Relaxed structures from a DFT study of Mn on Y's site in Y2O3 (Ia-3)

They can include metastable forms and reference structures, such as a clean host or a free molecule. Learned potentials proposed many of the starting structures, and made any amorphous part.

A periodic cell (MnO96Y63, charge +1, net moment 3 μB), relaxed in HSE06:
160
Lattice="0 -10.5872 -10.5872 10.5872 0 10.5872 -10.5872 -10.5872 0" pbc="T T T"
O -1.61 -11.862 -9.434
O -4.162 -14.271 -9.339
O -6.577 -17.018 -8.998
Y -7.941 -18.527 -7.941
Y -4.951 -15.877 -7.94
Y -2.647 -13.233 -7.941
Y -0.344 -10.59 -7.941
O -6.565 -14.71 -6.902
O -4.016 -11.738 -6.901
O 1.282 -9.449 -6.882
O -6.455 -19.576 -6.551
O -4.129 -17.478 -6.559
O -1.132 -12.195 -6.542
O -1.599 -9.319 -6.456
O -8.983 -17.158 -6.447
O -3.684 -14.605 -6.447
Y -5.29 -13.228 -5.644
Y 0.003 -7.958 -5.632
Y -2.628 -16.218 -5.29
Y -7.94 -15.53 -5.292
Y -2.631 -10.932 -5.296
Y 2.688 -10.259 -5.274
Y -5.287 -18.515 -4.947
Y 0.045 -13.205 -4.883
O -3.696 -19.916 -4.133
O -6.906 -17.151 -4.13
O -1.524 -14.605 -4.136
O -3.686 -9.308 -4.142
O -1.139 -17.469 -4.011
O -6.45 -14.272 -4.026
O -4.112 -12.19 -4.029
O 1.157 -9.063 -4.018
O -1.154 -6.903 -4.019
O 1.828 -11.975 -3.948
O -4.016 -17.033 -3.689
O -9.32 -14.724 -3.685
O -1.212 -11.742 -3.682
O 4.03 -9.412 -3.683
O 1.388 -14.535 -3.465
Y -4.944 -10.582 -2.653
Y 5.62 -10.606 -2.689
Y -2.647 -18.527 -2.647
Y -5.644 -15.879 -2.646
Y -0.327 -15.86 -2.605
Y -7.941 -13.233 -2.647
Y -2.646 -13.231 -2.646
Mn 2.646 -13.233 -2.647
Y 0.411 -10.632 -2.619
Y -2.647 -7.94 -2.647
Y 2.648 -7.94 -2.645
Y -0.35 -5.297 -2.641
O 3.905 -11.932 -1.829
O -1.278 -20.021 -1.605
O 1.263 -17.055 -1.611
O -4.023 -14.716 -1.612
O -6.562 -11.742 -1.608
O -1.248 -9.455 -1.609
O 1.265 -6.475 -1.603
O 1.345 -12.415 -1.388
O 3.464 -14.492 -1.345
O -1.175 -14.27 -1.264
O -9.432 -12.195 -1.268
O -4.14 -8.977 -1.275
O 6.431 -8.998 -1.283
O 4.123 -6.901 -1.271
O -1.183 -3.69 -1.265
O -1.598 -17.138 -1.16
O -6.902 -14.612 -1.156
O -3.686 -11.857 -1.17
O 6.817 -11.862 -1.158
O 1.611 -9.375 -1.156
O -1.608 -6.571 -1.152
Y 5.248 -13.261 -0.411
Y -5.295 -13.233 -0.35
Y -0.008 -18.539 -0.347
Y -0.003 -7.956 -0.346
Y 2.604 -16.207 -0.02
Y -2.659 -15.533 0.007
Y 2.675 -10.997 -0.046
Y -7.941 -10.936 -0.002
Y -2.647 -10.243 -0.004
Y 7.921 -10.248 -0.003
Y 2.64 -5.643 0.004
Y -2.663 -4.947 0.002
Y 0.02 -13.275 0.327
Y -5.297 -7.921 0.338
Y 5.29 -7.939 0.343
Y -0.005 -2.652 0.35
O -1.589 -11.869 1.138
O 3.685 -9.338 1.132
O 1.61 -14.617 1.175
O 4.138 -12.198 1.211
O -6.899 -9.309 1.153
O -3.696 -6.561 1.163
O 6.891 -6.558 1.165
O 1.603 -4.028 1.182
O 1.16 -17.478 1.257
O -4.141 -14.275 1.278
O -6.458 -12.198 1.271
O -1.163 -8.988 1.268
O 9.422 -8.988 1.266
O 1.151 -6.9 1.278
O 1.275 -11.744 1.524
O -1.258 -14.72 1.597
O -4.028 -9.421 1.598
O 6.561 -9.424 1.598
O 4.018 -6.446 1.61
O -1.278 -4.141 1.608
O 1.27 -1.169 1.608
Y -2.647 -13.233 2.647
Y 2.648 -13.235 2.646
Y -5.641 -10.579 2.635
Y -0.339 -10.59 2.628
Y 4.948 -10.584 2.631
Y -2.648 -7.94 2.647
Y 2.646 -7.94 2.647
Y 7.941 -7.939 2.646
Y 2.644 -2.645 2.648
Y 0.346 -15.887 2.659
Y 0.345 -5.295 2.663
Y 5.632 -5.29 2.665
O -4.036 -11.747 3.696
O 1.275 -9.433 3.684
O -1.268 -6.456 3.695
O 9.321 -6.458 3.695
O 4.018 -4.135 3.77
O 1.164 -14.268 4.022
O -1.153 -12.191 4.016
O 4.141 -8.979 4.016
O 6.456 -6.891 4.026
O 3.69 -11.852 4.111
O -1.599 -9.321 4.129
O 1.155 -3.681 4.082
O 3.683 -1.263 4.119
O 1.608 -6.541 4.162
O 6.882 -4.01 4.156
Y 0.003 -7.94 4.95
Y 5.273 -2.604 4.967
Y -2.635 -10.933 5.286
Y 2.652 -10.236 5.289
Y 7.94 -5.636 5.297
Y 2.618 -4.882 5.339
Y 0.001 -13.234 5.643
Y 5.296 -7.923 5.639
O 1.608 -11.854 6.449
O 3.682 -6.504 6.449
O 8.978 -4.022 6.464
O 1.17 -8.978 6.564
O 6.468 -1.61 6.557
O 3.948 -3.464 6.682
O -1.272 -11.751 6.905
O 4.028 -9.404 6.897
O 6.541 -6.425 6.902
Y 0.35 -10.588 7.94
Y 2.645 -7.939 7.938
Y 4.882 -5.247 7.912
Y 7.939 -2.648 7.939
O 6.505 -4.137 8.976
O 4.135 -6.817 9.312
O 1.611 -9.315 9.423

A periodic cell (MnO96Y63, net moment 4 μB), relaxed in HSE06:
160
Lattice="0 -10.5872 -10.5872 10.5872 0 10.5872 -10.5872 -10.5872 0" pbc="T T T"
O -1.6 -11.857 -9.421
O -4.15 -14.266 -9.334
O -6.579 -17.017 -9
Y -7.941 -18.527 -7.94
Y -4.955 -15.869 -7.949
Y -2.647 -13.233 -7.94
Y -0.339 -10.598 -7.931
O -6.568 -14.715 -6.892
O -4.013 -11.741 -6.888
O 1.284 -9.449 -6.881
O -6.458 -19.583 -6.559
O -4.145 -17.483 -6.573
O -3.695 -14.61 -6.459
O -1.144 -12.201 -6.547
O -8.98 -17.161 -6.442
O -1.595 -9.323 -6.445
Y -5.288 -13.231 -5.637
Y 0.009 -7.964 -5.626
Y -2.654 -16.228 -5.297
Y -7.94 -15.535 -5.287
Y -2.623 -10.943 -5.284
Y 2.679 -10.28 -5.271
Y -5.293 -18.527 -4.951
Y 0.03 -13.269 -4.9
O -3.679 -19.897 -4.148
O -6.91 -17.158 -4.126
O -1.628 -14.608 -4.135
O -3.686 -9.31 -4.138
O -1.168 -17.489 -4.029
O -6.448 -14.278 -4.021
O -4.121 -12.186 -4.022
O 1.779 -11.999 -3.985
O 1.162 -9.069 -4.016
O -1.152 -6.906 -4.018
O -4.031 -17.039 -3.69
O 1.209 -14.783 -3.719
O -9.317 -14.721 -3.681
O -1.216 -11.765 -3.678
O 4.036 -9.422 -3.7
Y -4.948 -10.581 -2.651
Y -2.647 -18.527 -2.647
Y -5.645 -15.888 -2.644
Y -0.353 -15.879 -2.648
Y -7.941 -13.233 -2.647
Y -2.65 -13.238 -2.642
Mn 2.647 -13.233 -2.647
Y 0.418 -10.665 -2.62
Y 5.645 -10.588 -2.645
Y 2.653 -7.964 -2.643
Y -2.647 -7.94 -2.647
Y -0.347 -5.299 -2.642
O -1.264 -20.016 -1.603
O 1.257 -17.045 -1.594
O -4.027 -14.725 -1.601
O -6.565 -11.746 -1.612
O 4.083 -11.685 -1.576
O -1.254 -9.462 -1.614
O 1.269 -6.481 -1.615
O 1.347 -12.38 -1.361
O 3.514 -14.468 -1.308
O -1.169 -14.27 -1.267
O -9.434 -12.189 -1.273
O -4.143 -8.974 -1.276
O 6.46 -8.978 -1.264
O 4.129 -6.914 -1.268
O -1.173 -3.694 -1.272
O -6.903 -14.617 -1.158
O -3.698 -11.854 -1.162
O 6.92 -11.859 -1.158
O 1.604 -9.367 -1.152
O -1.609 -6.57 -1.155
O -1.616 -17.158 -1.145
Y 5.263 -13.198 -0.394
Y -0.003 -7.963 -0.357
Y -0.002 -18.527 -0.342
Y -5.296 -13.236 -0.35
Y 2.613 -16.187 -0.022
Y -2.649 -15.535 0.008
Y 2.701 -10.967 -0.02
Y -7.942 -10.932 -0.006
Y -2.649 -10.244 -0.007
Y 7.946 -10.239 0.004
Y 2.642 -5.653 -0.004
Y -2.672 -4.937 -0.009
Y 0.034 -13.264 0.323
Y -5.304 -7.916 0.333
Y -0.006 -2.649 0.344
Y 5.3 -7.942 0.355
O -1.593 -11.868 1.136
O -6.901 -9.306 1.149
O 1.6 -4.031 1.149
O 1.611 -14.612 1.185
O 3.699 -9.323 1.164
O -3.7 -6.557 1.152
O 6.898 -6.559 1.176
O 1.163 -17.472 1.265
O -4.138 -14.274 1.278
O -6.455 -12.191 1.259
O 4.147 -12.204 1.287
O -1.166 -8.987 1.262
O 9.438 -8.984 1.28
O 1.156 -6.909 1.262
O -1.257 -14.72 1.602
O 1.268 -11.755 1.561
O -4.032 -9.42 1.593
O 6.571 -9.427 1.612
O 4.021 -6.444 1.609
O -1.282 -4.139 1.594
O 1.273 -1.164 1.599
Y -2.647 -13.233 2.647
Y -5.643 -10.583 2.633
Y -0.342 -10.593 2.628
Y -2.654 -7.939 2.638
Y 2.646 -7.94 2.647
Y 0.338 -5.297 2.637
Y 2.646 -2.655 2.635
Y 0.349 -15.884 2.661
Y 2.647 -13.225 2.659
Y 4.954 -10.582 2.657
Y 7.946 -7.941 2.656
Y 5.635 -5.287 2.666
O -4.038 -11.747 3.692
O 1.272 -9.436 3.685
O -1.278 -6.452 3.682
O 9.325 -6.46 3.701
O 4.025 -4.125 3.733
O 1.16 -14.276 4.035
O -1.156 -12.193 4.016
O 4.137 -8.971 4.032
O 6.458 -6.893 4.032
O 1.146 -3.676 4.007
O 3.693 -11.849 4.145
O -1.605 -9.321 4.118
O 1.593 -6.557 4.129
O 3.681 -1.268 4.109
O 6.885 -4.012 4.158
Y -0.007 -7.937 4.939
Y 5.258 -2.616 4.971
Y -2.646 -10.931 5.286
Y 2.651 -10.227 5.298
Y 7.942 -5.636 5.301
Y 2.591 -4.913 5.314
Y 0.002 -13.23 5.644
Y 5.296 -7.916 5.651
O 3.688 -6.513 6.446
O 1.609 -11.85 6.452
O 8.991 -4.025 6.456
O 1.164 -8.966 6.562
O 6.462 -1.609 6.561
O 3.946 -3.5 6.655
O -1.267 -11.742 6.895
O 4.024 -9.399 6.909
O 6.547 -6.418 6.908
Y 0.351 -10.579 7.937
Y 2.64 -7.915 7.937
Y 4.875 -5.215 7.914
Y 7.943 -2.641 7.936
O 6.509 -4.115 8.972
O 4.131 -6.811 9.31
O 1.616 -9.309 9.42

A periodic cell (MnO96Y63, charge -1, net moment 5 μB), relaxed in HSE06:
160
Lattice="0 -10.5872 -10.5872 10.5872 0 10.5872 -10.5872 -10.5872 0" pbc="T T T"
O -1.604 -11.857 -9.428
O -4.137 -14.273 -9.323
O -6.565 -17.036 -8.983
Y -7.941 -18.527 -7.94
Y -4.947 -15.876 -7.948
Y -2.647 -13.234 -7.94
Y -0.348 -10.592 -7.933
O -6.563 -14.723 -6.895
O -4.026 -11.746 -6.898
O 1.27 -9.431 -6.897
O -6.445 -19.565 -6.569
O -4.131 -17.481 -6.567
O -1.157 -12.194 -6.558
O -3.69 -14.61 -6.453
O -8.982 -17.151 -6.449
O -1.606 -9.319 -6.448
Y -5.294 -13.233 -5.643
Y 0.003 -7.945 -5.636
Y -2.642 -16.223 -5.29
Y -7.941 -15.533 -5.294
Y -2.639 -10.943 -5.289
Y 2.646 -10.259 -5.276
Y -5.292 -18.528 -4.95
Y 0.04 -13.23 -4.911
O -3.685 -19.898 -4.142
O -6.896 -17.144 -4.136
O -1.614 -14.611 -4.126
O 1.603 -11.847 -4.143
O -3.69 -9.318 -4.134
O -1.156 -17.484 -4.023
O -6.453 -14.272 -4.023
O -4.138 -12.194 -4.023
O 1.167 -8.973 -4.024
O -1.16 -6.897 -4.023
O -4.024 -17.036 -3.688
O -9.317 -14.722 -3.686
O 1.259 -14.731 -3.69
O -1.274 -11.748 -3.677
O 4.029 -9.415 -3.695
Y 2.647 -7.944 -2.65
Y -2.647 -18.527 -2.647
Y -5.642 -15.881 -2.647
Y -0.328 -15.863 -2.647
Y -7.941 -13.234 -2.647
Y -2.643 -13.237 -2.646
Mn 2.646 -13.234 -2.647
Y -4.945 -10.586 -2.648
Y 0.382 -10.627 -2.643
Y 5.621 -10.604 -2.646
Y -2.647 -7.94 -2.647
Y -0.35 -5.293 -2.646
O -1.271 -20.019 -1.606
O 1.264 -17.052 -1.599
O -4.03 -14.723 -1.602
O -6.565 -11.745 -1.608
O 4.033 -11.737 -1.603
O -1.265 -9.43 -1.607
O 1.27 -6.449 -1.607
O -1.173 -14.282 -1.264
O -9.429 -12.195 -1.27
O 1.149 -12.19 -1.259
O -4.135 -8.983 -1.271
O 6.449 -8.983 -1.271
O 4.136 -6.895 -1.269
O -1.157 -3.686 -1.27
O -1.61 -17.156 -1.151
O -6.902 -14.61 -1.159
O -3.693 -11.856 -1.157
O 6.907 -11.856 -1.167
O 1.616 -9.313 -1.161
O -1.605 -6.561 -1.159
O 3.69 -14.621 -1.149
Y 5.253 -13.237 -0.382
Y 0.004 -7.948 -0.356
Y -0.002 -18.527 -0.344
Y -5.293 -13.234 -0.347
Y 2.647 -16.208 -0.017
Y -2.647 -15.537 0.002
Y 2.65 -10.969 -0.04
Y -7.941 -10.934 0.001
Y -2.64 -10.24 -0.005
Y 7.934 -10.244 -0.004
Y 2.645 -5.643 0
Y -2.655 -4.937 -0.005
Y 0.017 -13.233 0.328
Y -5.298 -7.935 0.343
Y 5.288 -7.947 0.347
Y -0.001 -2.647 0.35
O 1.599 -14.616 1.172
O -1.605 -11.858 1.156
O -6.9 -9.316 1.156
O 3.686 -9.322 1.157
O -3.688 -6.561 1.154
O 6.894 -6.567 1.163
O 1.607 -4.023 1.156
O 1.151 -17.49 1.276
O -4.139 -14.275 1.271
O -6.452 -12.189 1.264
O 4.132 -12.203 1.274
O -1.155 -8.981 1.268
O 9.424 -8.986 1.274
O 1.159 -6.897 1.268
O -1.276 -14.729 1.609
O 1.269 -11.754 1.614
O -4.021 -9.424 1.601
O 6.561 -9.432 1.606
O 4.022 -6.452 1.604
O -1.269 -4.134 1.604
O 1.269 -1.156 1.602
Y 0.343 -15.882 2.646
Y -2.647 -13.234 2.647
Y 2.643 -13.235 2.643
Y -5.638 -10.585 2.648
Y -0.343 -10.591 2.642
Y 4.937 -10.591 2.639
Y -2.644 -7.937 2.644
Y 2.646 -7.94 2.647
Y 7.937 -7.943 2.65
Y 0.355 -5.289 2.655
Y 5.636 -5.289 2.652
Y 2.65 -2.646 2.651
O -4.018 -11.738 3.685
O 1.27 -9.427 3.69
O 9.313 -6.456 3.693
O -1.268 -6.447 3.688
O 4.024 -4.126 3.68
O 1.157 -14.278 4.03
O -1.156 -12.192 4.023
O 4.134 -8.982 4.025
O 6.447 -6.899 4.026
O 1.161 -3.677 4.02
O 3.686 -11.857 4.138
O -1.602 -9.313 4.131
O 1.607 -6.557 4.137
O 6.897 -4.022 4.138
O 3.694 -1.264 4.122
Y 0.004 -7.933 4.947
Y 5.276 -2.647 4.966
Y -2.648 -10.93 5.292
Y 2.648 -10.237 5.293
Y 7.933 -5.64 5.299
Y 2.643 -4.911 5.334
Y -0.001 -13.233 5.641
Y 5.289 -7.932 5.649
O 1.608 -11.857 6.453
O 3.677 -6.567 6.455
O 8.985 -4.024 6.451
O 1.156 -8.985 6.563
O 4.143 -3.689 6.553
O 6.465 -1.598 6.558
O -1.264 -11.744 6.896
O 4.023 -9.431 6.901
O 6.557 -6.45 6.901
Y 0.347 -10.586 7.94
Y 2.645 -7.936 7.944
Y 4.911 -5.253 7.937
Y 7.935 -2.643 7.94
O 6.567 -4.132 8.971
O 4.126 -6.907 9.318
O 1.602 -9.323 9.43

A periodic cell (MnO96Y63, charge +1, net moment 3 μB), relaxed in DD-r2SCAN (26.7% exact exchange):
160
Lattice="0 -10.5661 -10.5661 10.5661 0 10.5661 -10.5661 -10.5661 0" pbc="T T T"
O -1.607 -11.839 -9.414
O -4.155 -14.243 -9.32
O -6.564 -16.984 -8.98
Y -7.925 -18.491 -7.924
Y -4.943 -15.846 -7.923
Y -2.642 -13.208 -7.924
Y -0.341 -10.57 -7.925
O -6.552 -14.681 -6.888
O -4.008 -11.715 -6.887
O 1.28 -9.431 -6.868
O -6.442 -19.538 -6.537
O -4.121 -17.444 -6.545
O -1.129 -12.173 -6.528
O -8.965 -17.125 -6.433
O -3.677 -14.577 -6.434
O -1.596 -9.301 -6.443
Y -5.28 -13.202 -5.63
Y 0.003 -7.944 -5.618
Y -2.623 -16.185 -5.279
Y -7.925 -15.502 -5.281
Y -2.626 -10.909 -5.284
Y 2.681 -10.244 -5.261
Y -5.277 -18.479 -4.938
Y 0.047 -13.178 -4.874
O -3.69 -19.878 -4.124
O -6.893 -17.118 -4.121
O -1.52 -14.576 -4.128
O -3.679 -9.291 -4.134
O -1.136 -17.435 -4.002
O -6.437 -14.244 -4.017
O -4.104 -12.166 -4.021
O 1.154 -9.047 -4.009
O -1.152 -6.89 -4.01
O 1.831 -11.954 -3.935
O -4.008 -17 -3.68
O -9.301 -14.696 -3.677
O -1.209 -11.719 -3.674
O 4.02 -9.394 -3.674
O 1.387 -14.502 -3.451
Y 5.605 -10.588 -2.681
Y -2.642 -18.491 -2.641
Y -5.631 -15.848 -2.64
Y -0.323 -15.828 -2.601
Y -7.925 -13.208 -2.641
Y -2.641 -13.207 -2.641
Mn 2.641 -13.208 -2.641
Y -4.936 -10.562 -2.647
Y 0.408 -10.614 -2.611
Y -2.642 -7.925 -2.641
Y 2.641 -7.926 -2.64
Y -0.348 -5.287 -2.635
O 3.895 -11.913 -1.831
O -1.276 -19.982 -1.601
O 1.262 -17.022 -1.608
O -4.015 -14.688 -1.609
O -6.549 -11.72 -1.605
O -1.246 -9.438 -1.606
O 1.261 -6.463 -1.599
O 1.346 -12.398 -1.387
O 3.451 -14.462 -1.347
O -1.173 -14.241 -1.262
O -9.414 -12.172 -1.265
O -4.133 -8.96 -1.272
O 6.417 -8.981 -1.28
O 4.114 -6.889 -1.268
O -1.18 -3.683 -1.261
O -1.595 -17.104 -1.158
O -6.889 -14.584 -1.153
O -3.678 -11.835 -1.168
O 6.802 -11.84 -1.154
O 1.608 -9.358 -1.153
O -1.606 -6.559 -1.148
Y 5.235 -13.238 -0.408
Y -0.007 -18.502 -0.344
Y -5.285 -13.207 -0.347
Y -0.003 -7.941 -0.342
Y 2.6 -16.172 -0.021
Y -2.653 -15.505 0.007
Y 2.671 -10.975 -0.047
Y -7.926 -10.914 0
Y -2.643 -10.226 -0.003
Y 7.905 -10.231 -0.003
Y 2.635 -5.631 0.005
Y -2.658 -4.941 0.003
Y 0.021 -13.248 0.323
Y -5.287 -7.906 0.336
Y 5.279 -7.924 0.341
Y -0.005 -2.648 0.348
O -1.586 -11.847 1.136
O 3.676 -9.321 1.129
O 1.608 -14.587 1.173
O 4.129 -12.175 1.209
O -6.886 -9.291 1.151
O -3.688 -6.548 1.162
O 6.877 -6.546 1.163
O 1.599 -4.021 1.18
O 1.158 -17.443 1.255
O -4.133 -14.247 1.276
O -6.445 -12.175 1.269
O -1.162 -8.971 1.266
O 9.403 -8.971 1.263
O 1.148 -6.888 1.276
O 1.273 -11.721 1.52
O -1.255 -14.691 1.595
O -4.021 -9.404 1.595
O 6.548 -9.405 1.596
O 4.01 -6.434 1.607
O -1.276 -4.134 1.606
O 1.268 -1.169 1.606
Y -2.642 -13.208 2.642
Y 2.642 -13.208 2.641
Y -5.628 -10.56 2.631
Y -0.336 -10.57 2.623
Y 4.94 -10.564 2.626
Y -2.643 -7.926 2.643
Y 2.641 -7.925 2.642
Y 7.925 -7.924 2.641
Y 2.64 -2.642 2.643
Y 0.344 -15.856 2.653
Y 0.342 -5.285 2.659
Y 5.618 -5.28 2.661
O -4.029 -11.725 3.69
O 1.272 -9.415 3.677
O -1.266 -6.444 3.689
O 9.303 -6.446 3.689
O 4.009 -4.129 3.764
O 1.161 -14.24 4.015
O -1.151 -12.168 4.008
O 4.133 -8.961 4.008
O 6.443 -6.879 4.018
O 3.682 -11.828 4.104
O -1.596 -9.304 4.121
O 6.868 -4.003 4.149
O 1.153 -3.675 4.075
O 3.674 -1.262 4.111
O 1.605 -6.529 4.155
Y 0.003 -7.926 4.943
Y 5.261 -2.601 4.961
Y -2.631 -10.911 5.277
Y 2.647 -10.219 5.28
Y 7.925 -5.624 5.287
Y 2.611 -4.875 5.332
Y 0 -13.208 5.631
Y 5.285 -7.908 5.626
O 1.605 -11.832 6.437
O 3.674 -6.492 6.437
O 8.96 -4.015 6.452
O 6.455 -1.609 6.546
O 1.168 -8.961 6.552
O 3.936 -3.452 6.671
O -1.269 -11.728 6.893
O 4.021 -9.387 6.884
O 6.528 -6.412 6.89
Y 0.347 -10.567 7.925
Y 2.641 -7.924 7.924
Y 4.874 -5.235 7.895
Y 7.923 -2.643 7.926
O 6.491 -4.13 8.958
O 4.128 -6.803 9.293
O 1.609 -9.298 9.405

A periodic cell (MnO96Y63, net moment 4 μB), relaxed in DD-r2SCAN (26.7% exact exchange):
160
Lattice="0 -10.5661 -10.5661 10.5661 0 10.5661 -10.5661 -10.5661 0" pbc="T T T"
O -1.597 -11.835 -9.402
O -4.143 -14.239 -9.315
O -6.566 -16.984 -8.981
Y -7.925 -18.491 -7.924
Y -4.947 -15.838 -7.932
Y -2.642 -13.208 -7.924
Y -0.337 -10.578 -7.915
O -6.554 -14.687 -6.878
O -4.005 -11.718 -6.874
O 1.282 -9.432 -6.866
O -4.136 -17.449 -6.559
O -6.445 -19.544 -6.545
O -1.141 -12.177 -6.533
O -8.962 -17.128 -6.429
O -3.687 -14.581 -6.445
O -1.592 -9.305 -6.432
Y -5.278 -13.206 -5.624
Y 0.009 -7.948 -5.612
Y -2.647 -16.194 -5.286
Y -7.924 -15.507 -5.276
Y -2.618 -10.919 -5.273
Y 2.672 -10.264 -5.259
Y -5.283 -18.491 -4.942
Y 0.032 -13.239 -4.89
O -3.673 -19.859 -4.139
O -6.897 -17.125 -4.117
O -1.62 -14.579 -4.127
O -3.678 -9.292 -4.13
O -1.164 -17.454 -4.02
O -6.435 -14.249 -4.012
O -4.114 -12.163 -4.014
O 1.778 -11.974 -3.975
O 1.158 -9.051 -4.007
O -1.15 -6.893 -4.009
O -4.022 -17.006 -3.682
O -9.298 -14.693 -3.673
O 1.217 -14.741 -3.696
O -1.215 -11.741 -3.669
O 4.027 -9.404 -3.691
Y -2.642 -18.491 -2.641
Y -5.632 -15.857 -2.638
Y -0.348 -15.846 -2.641
Y -7.925 -13.208 -2.641
Y -2.645 -13.213 -2.638
Mn 2.641 -13.208 -2.641
Y -4.94 -10.561 -2.645
Y 0.414 -10.645 -2.612
Y 5.63 -10.57 -2.641
Y -2.642 -7.925 -2.641
Y 2.647 -7.949 -2.638
Y -0.344 -5.289 -2.636
O -1.262 -19.977 -1.599
O 1.255 -17.012 -1.591
O -4.02 -14.696 -1.598
O -6.552 -11.723 -1.609
O 4.065 -11.676 -1.585
O -1.252 -9.444 -1.611
O 1.266 -6.468 -1.611
O 1.344 -12.359 -1.358
O 3.504 -14.442 -1.306
O -1.168 -14.242 -1.264
O -9.415 -12.167 -1.27
O -4.135 -8.957 -1.273
O 6.446 -8.962 -1.262
O 4.12 -6.901 -1.265
O -1.171 -3.687 -1.268
O -6.89 -14.588 -1.155
O -3.69 -11.832 -1.16
O 6.902 -11.837 -1.155
O -1.606 -6.558 -1.152
O -1.612 -17.123 -1.143
O 1.602 -9.349 -1.149
Y 5.25 -13.177 -0.391
Y -0.003 -7.948 -0.353
Y -0.002 -18.491 -0.339
Y -5.286 -13.211 -0.347
Y 2.61 -16.152 -0.023
Y -2.644 -15.507 0.008
Y -7.926 -10.909 -0.005
Y 2.695 -10.947 -0.023
Y -2.645 -10.226 -0.006
Y 7.929 -10.222 0.004
Y 2.636 -5.64 -0.003
Y -2.666 -4.931 -0.008
Y 0.035 -13.237 0.32
Y -5.293 -7.902 0.33
Y -0.006 -2.644 0.342
Y 5.288 -7.927 0.352
O -1.589 -11.845 1.134
O -6.888 -9.288 1.147
O 1.597 -4.024 1.149
O 1.608 -14.583 1.183
O 3.691 -9.306 1.161
O -3.692 -6.545 1.151
O 6.884 -6.547 1.174
O 1.161 -17.438 1.263
O -4.131 -14.247 1.276
O -6.442 -12.168 1.258
O 4.138 -12.181 1.282
O -1.164 -8.97 1.26
O 9.418 -8.967 1.277
O 1.153 -6.896 1.261
O -1.254 -14.692 1.6
O 1.266 -11.731 1.558
O -4.025 -9.402 1.59
O 6.557 -9.409 1.609
O 4.013 -6.432 1.606
O -1.279 -4.132 1.593
O 1.27 -1.163 1.597
Y -2.642 -13.208 2.642
Y -5.63 -10.563 2.629
Y -0.339 -10.572 2.623
Y -2.649 -7.924 2.634
Y 2.641 -7.925 2.642
Y 0.336 -5.287 2.634
Y 2.641 -2.651 2.631
Y 0.346 -15.853 2.656
Y 2.641 -13.199 2.654
Y 4.946 -10.563 2.651
Y 7.931 -7.926 2.651
Y 5.621 -5.277 2.661
O -4.03 -11.724 3.685
O 1.269 -9.418 3.678
O -1.275 -6.441 3.676
O 9.307 -6.448 3.694
O 4.016 -4.119 3.727
O 1.158 -14.248 4.027
O -1.154 -12.169 4.009
O 4.129 -8.954 4.024
O 6.446 -6.88 4.024
O 1.144 -3.669 4.003
O 3.685 -11.826 4.136
O -1.602 -9.303 4.111
O 1.591 -6.544 4.124
O 3.674 -1.267 4.101
O 6.871 -4.004 4.151
Y -0.006 -7.923 4.932
Y 5.247 -2.613 4.965
Y -2.64 -10.909 5.277
Y 2.646 -10.209 5.288
Y 7.927 -5.623 5.291
Y 2.587 -4.903 5.307
Y 0.001 -13.205 5.631
Y 5.285 -7.902 5.638
O 1.606 -11.828 6.44
O 3.68 -6.501 6.433
O 8.972 -4.018 6.444
O 1.162 -8.949 6.549
O 6.45 -1.608 6.548
O 3.938 -3.491 6.643
O -1.265 -11.72 6.883
O 4.016 -9.382 6.896
O 6.534 -6.406 6.896
Y 0.348 -10.559 7.922
Y 2.635 -7.901 7.922
Y 4.868 -5.205 7.897
Y 7.927 -2.637 7.922
O 6.497 -4.109 8.954
O 4.124 -6.799 9.291
O 1.613 -9.291 9.402
